Relaxed structures from a DFT study of interstitial H near the interface of amorphous HfO2 on amorphous InGaZn4O7

They can include metastable forms and reference structures, such as a clean host or a free molecule. Learned potentials proposed many of the starting structures, and made any amorphous part.

A periodic cell (Ga11HHf40In11O157Zn44, charge +1), relaxed in r2SCAN:
264
Lattice="11 0 0 0 11 0 0 0 26.5684" pbc="T T T"
O 4.387 8.611 0.139
O 10.947 7.111 0.55
O 2.948 6.474 0.657
In 1.477 2.505 0.848
O 6.778 8.969 0.907
O 9.718 9.492 0.87
Zn 7.334 7.105 1.105
Zn 0.161 10.777 1.055
O 6.175 5.543 1.32
Zn 5.905 1.787 1.42
Zn 2.851 8.364 1.433
O 1.291 4.47 1.475
O 1.853 9.955 1.533
O 5.164 10.974 1.531
In 7.993 10.514 1.574
O 10.863 1.567 2.028
Zn 4.423 6.017 1.954
Zn 3.325 0.052 2.168
Zn 10.167 7.926 2.166
O 7.804 1.437 2.319
O 2.629 1.856 2.483
Zn 5.541 9.146 2.489
O 5.415 3.224 2.595
O 8.906 4.123 2.67
Zn 6.931 4.36 2.69
Ga 9.305 2.358 2.768
O 8.427 7.25 2.782
O 4.246 7.806 2.865
Zn 1.479 5.178 3.213
O 3.458 5.424 3.61
O 7.05 9.956 3.576
Zn 0.989 1.841 3.717
In 3.742 3.213 3.734
O 0.119 6.51 3.652
O 10.25 9.18 3.905
O 3.996 10.588 4.032
In 9.059 5.7 4.11
Zn 5.799 0.244 4.373
O 1.727 3.527 4.444
Zn 8.201 8.66 4.404
O 9.965 1.886 4.516
O 7.105 4.882 4.621
Ga 3.644 7.062 4.571
O 2.197 8.349 4.584
Zn 10.128 10.947 4.705
Ga 0.403 7.969 4.752
O 5.037 2.071 5.048
O 1.272 0.296 5.1
Ga 2.737 10.031 5.171
Zn 6.371 3.373 5.476
O 8.276 7.202 5.669
O 5.047 7.388 5.716
Zn 1.062 4.693 5.907
O 10.065 4.964 5.863
Zn 9.575 3.07 6.099
Zn 6.536 6.154 6.071
O 8.918 10.43 6.127
O 2.386 6.089 6.29
O 6.012 10.841 6.383
Ga 1.203 1.348 6.643
O 0.099 7.963 6.567
O 7.78 2.429 6.747
Zn 5.378 8.987 6.74
Zn 4.689 1.303 6.774
Ga 7.686 0.51 6.944
O 0.477 2.991 6.932
O 5.396 4.545 6.902
O 3.262 9.469 6.902
In 9.492 6.588 7.3
O 2.871 1.125 7.417
Zn 10.196 9.582 7.365
Zn 3.734 5.32 7.484
Zn 2.034 7.709 7.474
O 0.162 0.285 7.747
O 7.707 5.516 8.005
O 6.345 8.333 8.348
In 6.635 3.647 8.413
O 5.267 2.02 8.507
Ga 2.655 10.456 8.484
Zn 0.728 3.912 8.69
O 10.758 5.605 8.709
O 7.689 0.257 8.757
O 9.431 8.419 8.776
O 2.672 4.15 8.893
O 3.483 6.897 8.901
O 1.484 9.048 8.892
Zn 3.359 2.35 9.2
Ga 0.253 1.006 9.448
Zn 4.644 8.359 9.478
Zn 5.772 0.529 9.623
In 6.756 6.474 9.582
O 4.206 10.257 9.599
O 10.739 2.686 9.827
In 7.721 9.339 9.813
O 2.049 0.779 9.85
O 5.423 4.884 10.044
H 1.19 7.026 9.982
In 10.945 9.088 10.338
O 10.072 0.006 10.406
Zn 8.29 1.344 10.443
O 7.412 3.111 10.412
Ga 10.217 5.843 10.409
In 3.409 5.458 10.482
O 0.677 7.082 10.812
O 8.44 6.132 10.887
O 6.117 8.016 10.866
O 4.095 2.112 11.041
O 6.939 10.972 11.121
Zn 5.626 3.321 11.38
In 3.334 0.009 11.526
O 9.047 8.868 11.501
Zn 8.408 4.266 11.672
O 10.436 4.604 11.744
Zn 10.765 2.655 11.791
O 1.549 9.793 11.882
O 2.314 4.606 12.083
O 3.761 6.921 12.062
Zn 2.208 8.053 12.235
O 9.083 1.644 12.332
Zn 9.382 10.671 12.288
Zn 2.75 2.668 12.398
Zn 8.326 7.41 12.565
Ga 5.214 7.963 12.59
O 4.707 9.742 12.565
O 1.022 1.827 12.962
Zn 6.368 10.8 12.969
Zn 0.603 5.42 13.123
O 5.151 4.018 13.157
O 6.585 7.028 13.42
O 3.717 0.935 13.451
O 8.177 4.117 13.576
Zn 3.498 5.093 13.64
O 1.387 7.139 13.698
Zn 1.027 10.887 13.708
O 6.542 1.632 13.796
Ga 8.276 2.288 13.919
O 9.576 6.665 13.873
O 10.207 9.983 13.883
Zn 6.474 5.091 13.993
Zn 10.753 8.134 14.345
O 7.19 9.591 14.27
O 2.947 3.196 14.39
O 10.929 4.263 14.631
Zn 4.072 10.26 14.605
Hf 4.801 2.238 14.694
O 4.533 8.207 14.695
O 2.174 9.697 14.831
Hf 1.133 2.686 14.999
O 9.345 1.529 15.21
Hf 9.273 5.262 15.343
O 3.085 5.752 15.425
Hf 2.579 7.71 15.416
Hf 8.757 10.312 15.403
Hf 6.518 7.848 15.545
O 1.013 0.842 15.592
O 7.263 5.895 15.618
O 4.753 0.682 16.016
O 5.092 3.775 16.031
O 0.656 7.873 16.137
O 8.477 8.34 16.124
O 8.191 3.746 16.217
O 7.534 0.463 16.54
O 10.293 9.963 16.618
O 1.826 3.315 16.807
Hf 1.339 10.277 16.882
O 5.366 6.577 17.005
O 5.881 9.108 17.015
Hf 3.373 4.647 17.137
O 9.803 6.009 17.119
O 2.923 8.791 17.149
Hf 8.729 2.068 17.244
Hf 6.599 4.714 17.382
Hf 10.138 8.003 17.493
Hf 5.84 0.078 17.672
O 1.95 0.707 18.086
O 10.236 3.502 18.073
Hf 4.469 7.926 18.194
O 10.16 1.008 18.289
O 7.236 2.876 18.336
O 2.961 6.251 18.31
Hf 0.898 2.307 18.524
O 4.878 4.278 18.496
O 0.402 9.349 18.635
O 7.675 5.817 18.734
O 8.773 8.665 18.922
O 7.489 0.304 19.003
O 4.716 9.888 18.966
O 5.083 1.498 19.206
O 2.305 3.818 19.206
Hf 9.559 5.115 19.189
O 0.232 6.795 19.273
Hf 9.339 10.611 19.581
O 5.625 7.422 19.831
Hf 4.176 3.239 20.092
Hf 1.812 5.674 20.092
Hf 7.195 2 20.33
Hf 7.654 7.695 20.297
O 8.637 3.642 20.39
Hf 1.079 8.802 20.404
O 0.618 2.004 20.519
O 2.732 7.568 20.621
O 2.387 10.333 20.577
Hf 4.349 10.981 20.561
O 10.933 4.67 20.747
O 8.971 1.129 20.851
O 8.96 6.401 20.941
O 10.861 10.354 21.05
O 5.882 3.425 21.111
O 3.325 1.683 21.183
O 3.549 4.994 21.195
O 8.331 9.521 21.284
O 6.152 0.523 21.434
Hf 10 2.749 21.578
Hf 4.678 7.374 21.675
Hf 1.574 0.74 21.854
O 4.698 9.443 21.886
O 10.941 7.979 22.058
O 6.697 7.982 22.162
O 1.389 5.933 22.316
Hf 10.195 5.898 22.481
O 5.727 5.882 22.648
O 7.835 2.533 22.671
Hf 6.578 10.036 22.718
O 1.706 3.229 22.943
Hf 9.878 9.868 22.853
O 10.826 1.149 22.956
Hf 6.524 4.068 22.981
O 1.609 9.718 22.998
Hf 2.926 4.659 23.142
O 10.282 3.942 23.215
O 8.258 5.483 23.445
O 3.556 7.295 23.364
Hf 1.524 7.703 23.465
O 4.604 3.477 23.632
O 8.27 10.882 23.562
O 2.37 0.984 23.784
O 8.827 8.261 23.78
Hf 7.095 7.075 24.099
O 5.71 0.591 24.237
Hf 0.515 2.47 24.499
O 10.945 6.716 24.478
O 6.039 8.888 24.507
Hf 7.744 1.506 24.654
O 10.766 9.676 24.742
Hf 4.053 1.88 24.86
Zn 9.118 4.145 24.911
O 2.444 5.678 24.854
O 7.165 3.573 24.978
Hf 1.829 10.429 24.997
O 9.529 2.092 25.118
O 5.588 6.111 25.26
O 2.134 8.413 25.287
Hf 3.901 7.161 25.469
O 2.378 2.918 25.577
Hf 9.84 8.094 25.642
O 10.964 4.107 25.747
O 3.648 0.023 25.78
O 8.18 6.996 25.912
O 0.811 0.876 26.055
Hf 5.547 10.182 26.064
O 7.266 0.399 26.324
Zn 5.894 4.398 26.271
O 5.087 2.606 26.391
Hf 1.084 5.635 26.406

A periodic cell (Ga11HHf40In11O157Zn44, net moment 1 μB), relaxed in r2SCAN:
264
Lattice="11 0 0 0 11 0 0 0 26.5684" pbc="T T T"
O 4.384 8.608 0.139
O 10.944 7.107 0.552
O 2.947 6.468 0.661
In 1.46 2.508 0.842
O 6.77 8.96 0.911
O 9.712 9.487 0.873
Zn 7.338 7.1 1.112
Zn 0.15 10.775 1.05
O 6.173 5.54 1.315
Zn 5.901 1.786 1.423
O 1.281 4.47 1.475
Zn 2.856 8.357 1.451
O 1.86 9.957 1.476
O 5.168 10.972 1.519
In 7.986 10.503 1.582
O 10.852 1.564 2.023
Zn 4.424 6.009 1.966
Zn 3.323 0.054 2.143
Zn 10.162 7.92 2.175
O 7.796 1.434 2.313
O 2.623 1.854 2.469
Zn 5.534 9.135 2.502
O 5.4 3.232 2.579
O 8.898 4.118 2.68
Zn 6.923 4.36 2.696
Ga 9.295 2.353 2.777
O 8.421 7.25 2.782
O 4.237 7.793 2.874
Zn 1.469 5.169 3.218
O 3.45 5.412 3.608
O 0.113 6.503 3.649
O 7.044 9.95 3.575
Zn 0.985 1.836 3.707
In 3.734 3.207 3.734
O 10.26 9.172 3.906
O 3.994 10.576 3.997
In 9.044 5.707 4.121
Zn 5.79 0.239 4.37
O 1.717 3.518 4.442
O 9.959 1.874 4.516
Zn 8.209 8.689 4.452
O 7.088 4.882 4.622
Ga 3.621 7.04 4.6
O 2.192 8.351 4.568
Zn 10.143 10.937 4.717
Ga 0.405 7.953 4.761
O 5.028 2.059 5.029
O 1.276 0.296 5.076
Ga 2.743 10.029 5.157
Zn 6.366 3.362 5.47
O 8.278 7.197 5.669
O 5.051 7.381 5.709
Zn 1.051 4.689 5.916
O 10.051 4.958 5.862
Zn 9.564 3.065 6.104
Zn 6.529 6.145 6.093
O 8.889 10.385 6.094
O 2.382 6.096 6.254
O 6.009 10.847 6.373
Ga 1.191 1.353 6.623
O 0.094 7.933 6.568
O 7.768 2.422 6.724
Zn 5.37 8.986 6.737
Zn 4.681 1.305 6.768
Ga 7.689 0.504 6.925
O 0.467 2.995 6.925
O 5.348 4.504 6.872
O 3.299 9.497 6.876
In 9.469 6.573 7.324
O 2.856 1.139 7.388
Zn 10.194 9.558 7.357
Zn 3.712 5.311 7.47
Zn 2 7.675 7.534
O 0.099 0.295 7.673
O 7.626 5.534 7.966
O 6.355 8.356 8.339
In 6.58 3.663 8.412
O 5.229 2.026 8.504
Ga 2.67 10.467 8.456
O 7.71 0.281 8.738
Zn 0.623 3.868 8.724
O 10.687 5.564 8.729
O 9.408 8.389 8.747
O 3.508 6.919 8.82
O 1.467 9.094 8.829
O 2.595 4.168 8.88
Zn 3.313 2.374 9.207
Ga 0.221 0.923 9.406
Zn 4.646 8.378 9.449
Zn 5.76 0.564 9.633
In 6.742 6.476 9.601
O 4.2 10.272 9.591
O 10.533 2.57 9.743
O 2.024 0.785 9.805
In 7.722 9.36 9.797
O 5.344 4.913 10.023
In 10.96 8.945 10.31
Zn 8.305 1.388 10.391
O 7.358 3.135 10.399
In 3.295 5.549 10.434
O 10.111 10.874 10.374
Ga 10.285 5.922 10.461
O 6.079 8.025 10.85
O 8.436 6.127 10.874
O 4.074 2.107 11.042
H 1.525 3.007 10.953
O 6.934 0.01 11.091
O 0.547 7.11 11.07
Zn 5.568 3.372 11.358
In 3.326 0.002 11.525
O 8.952 8.875 11.499
Zn 8.422 4.268 11.626
Zn 10.806 2.617 11.725
O 10.424 4.546 11.709
O 1.585 9.812 11.918
O 3.724 6.953 12.038
O 2.304 4.69 12.104
Zn 2.073 7.975 12.168
Zn 9.415 10.647 12.237
O 9.1 1.628 12.273
Zn 2.672 2.695 12.359
Zn 8.308 7.395 12.54
Ga 5.18 7.977 12.564
O 4.725 9.768 12.577
Zn 6.391 10.801 12.936
O 0.969 1.793 13.022
Zn 0.534 5.486 13.072
O 5.141 4.031 13.16
O 6.552 7.04 13.407
O 3.691 0.951 13.454
O 8.181 4.117 13.551
Zn 3.492 5.12 13.649
Zn 1.041 10.865 13.702
O 6.538 1.636 13.77
Ga 8.276 2.285 13.848
O 1.395 7.146 13.773
O 9.568 6.664 13.861
O 10.203 9.983 13.872
Zn 6.486 5.099 13.962
O 2.927 3.215 14.345
Zn 10.743 8.137 14.333
O 7.16 9.599 14.278
O 10.93 4.284 14.635
Zn 4.078 10.278 14.593
Hf 4.791 2.247 14.656
O 4.515 8.218 14.706
O 2.181 9.746 14.89
Hf 1.123 2.704 14.996
O 9.311 1.533 15.172
Hf 9.275 5.267 15.338
O 3.097 5.769 15.447
Hf 2.578 7.73 15.417
Hf 8.741 10.331 15.368
Hf 6.505 7.853 15.521
O 0.969 0.875 15.636
O 7.258 5.9 15.601
O 4.765 0.701 16.004
O 5.08 3.774 16.026
O 8.469 8.343 16.1
O 8.196 3.763 16.222
O 0.643 7.948 16.156
O 7.533 0.468 16.538
O 10.242 10.001 16.624
O 1.852 3.315 16.807
Hf 1.307 10.282 16.877
O 5.372 6.57 17.009
O 5.871 9.108 17.002
Hf 3.388 4.647 17.135
O 9.813 6.028 17.118
Hf 8.732 2.07 17.215
O 2.901 8.776 17.189
Hf 6.597 4.711 17.366
Hf 10.095 8.033 17.465
Hf 5.839 0.078 17.658
O 1.95 0.693 18.101
O 10.252 3.515 18.052
Hf 4.47 7.925 18.189
O 10.151 1.031 18.295
O 7.237 2.852 18.317
O 2.977 6.236 18.336
Hf 0.907 2.301 18.514
O 4.888 4.265 18.502
O 0.327 9.385 18.647
O 7.678 5.797 18.727
O 8.742 8.657 18.914
O 7.485 0.277 19.004
O 4.727 9.88 18.965
O 5.083 1.488 19.206
O 2.31 3.801 19.22
Hf 9.56 5.104 19.179
O 0.273 6.831 19.315
Hf 9.351 10.599 19.564
O 5.626 7.414 19.834
Hf 4.18 3.225 20.09
Hf 1.83 5.667 20.095
Hf 7.198 1.978 20.309
Hf 7.652 7.687 20.301
O 8.642 3.624 20.367
Hf 1.058 8.766 20.381
O 0.62 1.99 20.515
O 2.734 7.562 20.641
O 2.385 10.303 20.57
Hf 4.345 10.963 20.556
O 10.934 4.663 20.738
O 8.972 1.111 20.845
O 8.965 6.391 20.934
O 5.892 3.406 21.108
O 10.866 10.335 21.054
O 3.324 1.663 21.184
O 3.568 4.993 21.198
O 8.339 9.506 21.285
O 6.152 0.511 21.43
Hf 9.999 2.732 21.568
Hf 4.679 7.363 21.673
Hf 1.572 0.712 21.843
O 4.697 9.432 21.89
O 10.943 7.971 22.062
O 6.697 7.976 22.166
O 1.394 5.922 22.318
Hf 10.206 5.886 22.47
O 5.738 5.87 22.646
O 7.853 2.527 22.668
Hf 6.578 10.031 22.718
O 10.828 1.142 22.947
Hf 9.877 9.858 22.851
O 1.725 3.236 22.95
Hf 6.534 4.055 22.973
O 1.617 9.712 23.01
Hf 2.944 4.662 23.146
O 10.293 3.93 23.204
O 8.269 5.476 23.442
O 3.563 7.275 23.368
Hf 1.532 7.698 23.459
O 4.616 3.467 23.628
O 8.272 10.876 23.558
O 2.354 0.98 23.787
O 8.828 8.255 23.783
Hf 7.098 7.065 24.098
O 5.717 0.581 24.231
Hf 0.53 2.459 24.486
O 10.952 6.711 24.478
O 6.044 8.878 24.508
Hf 7.751 1.497 24.654
O 10.764 9.672 24.745
Hf 4.054 1.872 24.854
Zn 9.13 4.133 24.899
O 2.453 5.664 24.862
O 7.173 3.567 24.973
Hf 1.829 10.419 25.009
O 9.536 2.086 25.11
O 5.588 6.103 25.258
O 2.134 8.399 25.285
Hf 3.902 7.153 25.476
O 2.389 2.905 25.581
Hf 9.841 8.088 25.643
O 10.977 4.098 25.74
O 3.655 0.015 25.769
O 8.179 6.99 25.913
O 0.808 0.875 26.053
Hf 5.553 10.173 26.064
O 7.279 0.381 26.317
Zn 5.9 4.39 26.268
O 5.1 2.593 26.378
Hf 1.084 5.635 26.405

A periodic cell (Ga11HHf40In11O157Zn44, net moment 1 μB), relaxed in r2SCAN:
264
Lattice="11 0 0 0 11 0 0 0 26.5684" pbc="T T T"
O 4.386 8.61 0.129
O 10.943 7.104 0.54
O 2.953 6.461 0.659
In 1.484 2.497 0.855
O 6.775 8.965 0.908
O 9.721 9.487 0.857
Zn 7.348 7.108 1.116
Zn 0.157 10.776 1.063
O 6.191 5.545 1.303
Zn 5.916 1.787 1.421
O 1.88 9.962 1.435
O 1.284 4.462 1.473
Zn 2.874 8.356 1.464
O 5.18 10.975 1.512
In 7.998 10.504 1.58
O 10.874 1.557 2.021
Zn 4.444 6.003 1.962
Zn 3.337 0.048 2.146
Zn 10.181 7.921 2.172
O 7.814 1.438 2.301
O 2.645 1.846 2.474
Zn 5.55 9.141 2.518
O 5.417 3.241 2.558
O 8.928 4.121 2.647
Zn 6.95 4.356 2.677
Ga 9.316 2.355 2.768
O 8.439 7.252 2.774
O 4.256 7.791 2.861
Zn 1.494 5.171 3.212
O 3.475 5.407 3.593
O 0.138 6.514 3.626
O 7.071 9.951 3.571
Zn 1.003 1.835 3.718
In 3.763 3.204 3.733
O 10.28 9.177 3.888
O 4.028 10.569 3.99
In 9.079 5.7 4.101
Zn 5.824 0.248 4.369
O 1.742 3.52 4.427
Zn 8.234 8.68 4.442
O 9.982 1.877 4.505
O 2.216 8.358 4.537
O 7.13 4.875 4.595
Ga 3.637 7.034 4.595
Ga 0.431 7.962 4.744
Zn 10.162 10.939 4.711
O 5.066 2.059 5.022
O 1.3 0.292 5.086
Ga 2.772 10.027 5.15
Zn 6.417 3.355 5.458
O 8.314 7.191 5.662
O 5.087 7.38 5.684
O 10.095 4.961 5.846
Zn 1.086 4.688 5.894
Zn 9.605 3.068 6.097
Zn 6.573 6.145 6.06
O 8.936 10.382 6.107
O 2.427 6.103 6.209
O 6.048 10.839 6.37
Ga 1.224 1.347 6.635
O 0.141 7.941 6.557
O 7.815 2.414 6.721
Zn 5.42 8.978 6.71
Zn 4.72 1.301 6.761
Ga 7.728 0.498 6.928
O 0.502 2.994 6.918
O 5.437 4.522 6.859
O 3.325 9.477 6.864
In 9.53 6.569 7.309
O 2.895 1.124 7.398
Zn 3.767 5.289 7.378
Zn 10.248 9.566 7.362
Zn 2.044 7.686 7.504
O 0.144 0.305 7.718
O 7.733 5.505 7.982
O 6.429 8.34 8.327
In 6.674 3.637 8.39
Ga 2.705 10.457 8.444
O 5.289 2.027 8.485
O 7.741 0.276 8.748
Zn 0.727 3.89 8.687
O 10.767 5.573 8.731
O 2.698 4.146 8.822
O 3.569 6.919 8.754
O 9.469 8.391 8.758
O 1.512 9.085 8.839
Zn 3.381 2.353 9.202
Ga 0.284 0.945 9.447
Zn 4.71 8.368 9.378
Zn 5.769 0.568 9.643
In 6.84 6.452 9.593
O 4.245 10.244 9.564
O 2.088 0.771 9.842
O 10.759 2.632 9.834
In 7.758 9.351 9.763
O 5.46 4.872 10.029
In 3.464 5.534 10.319
In 0 8.963 10.312
Zn 8.296 1.334 10.418
O 7.443 3.106 10.412
O 10.143 10.91 10.412
Ga 10.35 5.918 10.455
O 6.028 7.928 10.843
O 8.517 6.086 10.924
O 4.178 2.02 11.022
O 0.558 7.127 11.104
O 6.934 10.965 11.106
Zn 5.638 3.321 11.359
O 8.949 8.857 11.494
In 3.361 10.9 11.489
Zn 8.481 4.241 11.638
H 1.426 4.474 11.662
Zn 10.737 2.569 11.783
O 2.393 4.411 11.825
O 10.626 4.574 11.764
O 1.611 9.751 11.936
O 3.706 6.751 12.159
Zn 2.075 7.894 12.19
Zn 9.381 10.618 12.242
O 9.071 1.602 12.328
Zn 2.818 2.485 12.399
Ga 5.164 7.888 12.547
Zn 8.303 7.399 12.555
O 4.714 9.679 12.585
Zn 6.367 10.769 12.944
O 1.022 1.807 12.965
O 5.132 4.013 13.147
Zn 0.185 5.66 13.298
O 6.558 7.024 13.426
O 3.718 0.897 13.46
O 8.199 4.113 13.555
Zn 3.481 5.122 13.602
Zn 1.053 10.851 13.679
O 6.527 1.623 13.807
O 1.36 7.132 13.815
Ga 8.261 2.281 13.9
Zn 6.486 5.083 13.947
O 9.546 6.68 13.944
O 10.189 9.999 13.88
O 2.924 3.226 14.314
O 7.146 9.588 14.295
Zn 10.739 8.201 14.414
Zn 4.059 10.23 14.607
Hf 4.789 2.237 14.689
O 10.857 4.261 14.717
O 4.495 8.192 14.75
O 2.154 9.701 14.898
Hf 1.111 2.698 14.967
O 9.306 1.532 15.22
Hf 9.213 5.248 15.45
O 3.067 5.738 15.43
Hf 8.722 10.333 15.38
Hf 2.566 7.701 15.472
Hf 6.482 7.851 15.546
O 0.995 0.865 15.589
O 7.222 5.886 15.624
O 4.732 0.688 16.026
O 5.054 3.755 16.047
O 8.457 8.342 16.121
O 8.139 3.733 16.245
O 0.632 7.9 16.203
O 7.493 0.466 16.527
O 10.253 9.986 16.599
O 1.82 3.305 16.781
Hf 1.305 10.299 16.882
O 5.345 6.578 17.027
O 5.856 9.109 17.022
Hf 3.35 4.636 17.131
O 9.775 6.033 17.189
O 2.882 8.803 17.216
Hf 8.685 2.041 17.271
Hf 6.553 4.714 17.406
Hf 10.085 8.049 17.504
Hf 5.817 0.083 17.673
O 1.94 0.72 18.086
O 10.21 3.512 18.072
Hf 4.448 7.931 18.215
O 10.153 1.022 18.285
O 2.939 6.248 18.298
O 7.216 2.897 18.367
Hf 0.884 2.318 18.511
O 4.85 4.279 18.51
O 0.294 9.429 18.665
O 7.636 5.808 18.757
O 8.709 8.688 18.916
O 7.51 0.351 18.976
O 4.728 9.884 18.985
O 5.062 1.493 19.208
O 2.292 3.817 19.192
Hf 9.516 5.099 19.214
O 0.282 6.892 19.334
Hf 9.355 10.612 19.586
O 5.615 7.425 19.841
Hf 4.158 3.229 20.099
Hf 1.819 5.684 20.087
Hf 7.636 7.703 20.31
Hf 7.191 2 20.351
O 8.628 3.646 20.41
Hf 1.053 8.773 20.384
O 0.625 2 20.512
O 2.75 7.576 20.607
O 2.377 10.319 20.564
Hf 4.335 10.975 20.569
O 10.934 4.679 20.724
O 8.979 1.136 20.851
O 8.966 6.416 20.932
O 5.866 3.425 21.111
O 10.866 10.351 21.069
O 3.316 1.673 21.201
O 3.537 4.989 21.189
O 8.333 9.526 21.284
O 6.151 0.513 21.423
Hf 10.02 2.746 21.576
Hf 4.669 7.389 21.682
Hf 1.567 0.714 21.857
O 4.686 9.452 21.908
O 10.938 7.995 22.065
O 6.69 7.994 22.166
O 1.385 5.946 22.308
Hf 10.194 5.908 22.484
O 5.722 5.887 22.631
O 7.81 2.527 22.662
Hf 6.573 10.046 22.732
O 10.821 1.161 22.946
Hf 9.868 9.869 22.86
O 1.702 3.248 22.953
Hf 6.519 4.075 22.98
O 1.638 9.723 23.015
Hf 2.925 4.673 23.143
O 10.275 3.953 23.2
O 8.252 5.493 23.431
O 3.547 7.281 23.368
Hf 1.519 7.713 23.471
O 4.601 3.484 23.629
O 8.268 10.892 23.56
O 2.344 0.992 23.796
O 8.819 8.269 23.781
Hf 7.09 7.078 24.104
O 5.714 0.588 24.222
Hf 0.525 2.461 24.502
O 10.932 6.717 24.463
O 6.045 8.889 24.507
Hf 7.737 1.512 24.658
O 10.771 9.668 24.734
Hf 4.053 1.883 24.853
Zn 9.126 4.146 24.905
O 2.434 5.672 24.856
O 7.175 3.585 24.971
Hf 1.838 10.424 25.026
O 9.529 2.095 25.102
O 5.581 6.105 25.245
O 2.127 8.4 25.293
Hf 3.893 7.152 25.48
O 2.389 2.914 25.588
Hf 9.837 8.095 25.646
O 10.969 4.107 25.732
O 3.66 0.027 25.768
O 8.177 6.994 25.906
O 0.803 0.88 26.048
Hf 5.554 10.178 26.073
O 7.283 0.385 26.312
Zn 5.905 4.396 26.274
O 5.114 2.592 26.366
Hf 1.085 5.629 26.415
